Relaxed point defects in V4SiC2 (Cmcm)

Each is one defect in a periodic cell, named by the atoms that it adds and removes. Nearby atoms may have rearranged, and its site needn't be the most stable one. Unless it was free, the lattice is the bulk crystal's, which may come from another functional.

One C vacancy (C27Si14V56), relaxed in r2SCAN:
97
Lattice="0 -9.7347 0 0 0 10.282 -10.6275 4.8673 0" pbc="T T T"
V 0 -9.704 0.015
V -7.59 -4.864 0.003
V -4.572 -4.865 0.002
V -6.055 0.002 0.002
V -3.037 0.003 0.003
C -6.081 -6.189 0.63
C -3.048 -6.182 0.628
C -7.579 -1.315 0.628
C -4.547 -1.322 0.63
C -1.514 -1.319 0.631
C -9.113 3.549 0.631
V -1.594 -7.476 1.139
V -4.568 -7.43 1.112
V -9.033 -2.608 1.139
V -6.06 -2.563 1.112
V -3.024 -2.569 1.123
V 0 -2.58 1.105
V -7.604 2.298 1.123
V 0 -5.841 2.356
Si 0 -8.637 2.534
V -6.07 -5.677 2.578
V -3.037 -5.65 2.558
Si -1.466 -3.866 2.563
Si -7.572 -3.829 2.577
Si -4.558 -3.814 2.577
V -7.591 -0.783 2.558
V -4.558 -0.81 2.578
V -1.509 -0.776 2.572
Si -9.161 1.001 2.563
Si -3.056 1.038 2.577
Si -6.07 1.053 2.577
V -9.118 4.092 2.572
V -4.557 -7.429 4.041
V -1.529 -7.44 4.037
V -9.099 -2.573 4.037
V -6.071 -2.562 4.041
V -3.02 -2.568 4.025
V 0 -2.527 4.031
V -7.608 2.299 4.025
C 0 -6.193 4.446
C -6.081 -6.193 4.521
C -3.033 -6.189 4.504
C -7.595 -1.322 4.504
C -4.546 -1.326 4.521
C -1.519 -1.312 4.519
C -9.108 3.555 4.519
V -4.553 -4.867 5.141
V -1.503 -4.871 5.101
V -9.125 -0.004 5.101
V -6.075 0 5.141
V 0 -9.728 5.17
V -7.596 -4.868 5.155
V -3.032 0 5.155
C -1.518 -8.404 5.775
C -3.029 -3.554 5.76
C 0 -3.554 5.754
C -9.11 -3.537 5.775
C -6.075 -3.541 5.774
C -7.598 1.314 5.76
C -4.553 1.326 5.774
V 0 -7.151 6.239
V -3.033 -7.16 6.257
V -7.595 -2.293 6.257
V -4.545 -2.306 6.252
V -1.514 -2.316 6.251
V -9.113 2.551 6.251
V -6.082 2.561 6.252
V -1.505 -8.896 7.733
Si -7.606 -5.906 7.714
Si -4.561 -5.92 7.713
Si -1.503 -5.933 7.742
V -6.074 -4.066 7.714
V -3.033 -4.082 7.706
V 0 -4.081 7.721
V -9.123 -4.028 7.733
Si -9.124 -1.066 7.742
Si -6.067 -1.052 7.713
Si -3.021 -1.039 7.714
Si 0 -1.033 7.71
V -7.595 0.786 7.706
V -4.553 0.802 7.714
V -3.037 -7.159 9.184
V -7.591 -2.291 9.184
V -4.542 -2.301 9.175
V -1.506 -2.29 9.168
V -9.121 2.578 9.168
V -6.086 2.566 9.175
V 0 -7.065 9.328
C -1.52 -8.4 9.664
C 0 -3.574 9.665
C -9.108 -3.532 9.664
C -6.067 -3.543 9.656
C -3.032 -3.547 9.653
C -7.596 1.32 9.653
C -4.56 1.325 9.656
V -1.594 -4.831 10.257
V -9.034 0.036 10.257
